Relaxed structures from a DFT study of the aqueous equilibrium [CrO2(OH)2] + H4SiO4 ⇌ [CrO2(H3SiO4)(OH)] + H2O; ligand, in any protonation state: silicate

They can include metastable forms and fragments. Learned potentials proposed many of the starting structures.

A dissolved species (1 Cr, 4 H, 7 O and 1 Si atoms, singlet), relaxed in B3LYP-D4 in a continuum of water:
13
pbc="F F F"
Cr 0.379 -1.999 -0.041
O 0.62 -0.308 -0.34
Si -0.109 1.166 -0.381
O -1.707 1.07 -0.074
O 0.074 1.683 -1.912
O 0.702 2.031 0.737
O 0.85 -2.827 -1.286
O 1.339 -2.5 1.321
O -1.135 -2.258 0.24
H -2.013 0.921 0.834
H -0.358 2.5 -2.205
H 0.451 2.951 0.911
H 0.906 -2.429 2.195

A dissolved species (1 Cr, 4 H, 7 O and 1 Si atoms, singlet), relaxed in B3LYP-D4 in a continuum of water:
13
pbc="F F F"
Cr 1.491 1.267 0.604
O 0.041 0.769 -0.215
Si -0.801 -0.543 -0.737
O -0.338 -0.769 -2.28
O -0.392 -1.746 0.285
O -2.399 -0.226 -0.737
O 2.13 2.473 -0.166
O 1.1 1.809 2.21
O 2.495 0.072 0.669
H -0.795 -1.418 -2.836
H -0.789 -2.625 0.188
H -2.881 -0.191 0.104
H 1.138 1.128 2.911

A dissolved species (1 Cr, 4 H, 7 O and 1 Si atoms, singlet), relaxed in B3LYP-D4 in a continuum of water:
13
pbc="F F F"
Cr 1.57 0.368 1.26
O -0.085 0.165 0.769
Si -1.033 -0.465 -0.419
O -2.548 0.124 -0.309
O -0.297 -0.055 -1.815
O -1.092 -2.063 -0.12
O 1.722 -0.056 2.76
O 2.017 2.043 1.132
O 2.493 -0.508 0.354
H -2.732 1.03 -0.601
H -0.715 -0.267 -2.664
H -1.695 -2.633 -0.62
H 2.396 2.318 0.273

A dissolved species (1 Cr, 4 H, 7 O and 1 Si atoms, singlet), relaxed in B3LYP-D4 in a continuum of water:
13
pbc="F F F"
Cr 1.424 0.666 1.299
O -0.157 0.388 0.637
Si -0.987 -0.55 -0.432
O -2.534 -0.107 -0.176
O -0.51 -0.318 -1.973
O -0.63 -2.087 -0.036
O 1.357 0.577 2.862
O 1.963 2.266 0.881
O 2.416 -0.403 0.739
H -3.236 -0.453 -0.748
H -0.772 0.488 -2.444
H -0.811 -2.805 -0.662
H 2.476 2.339 0.052
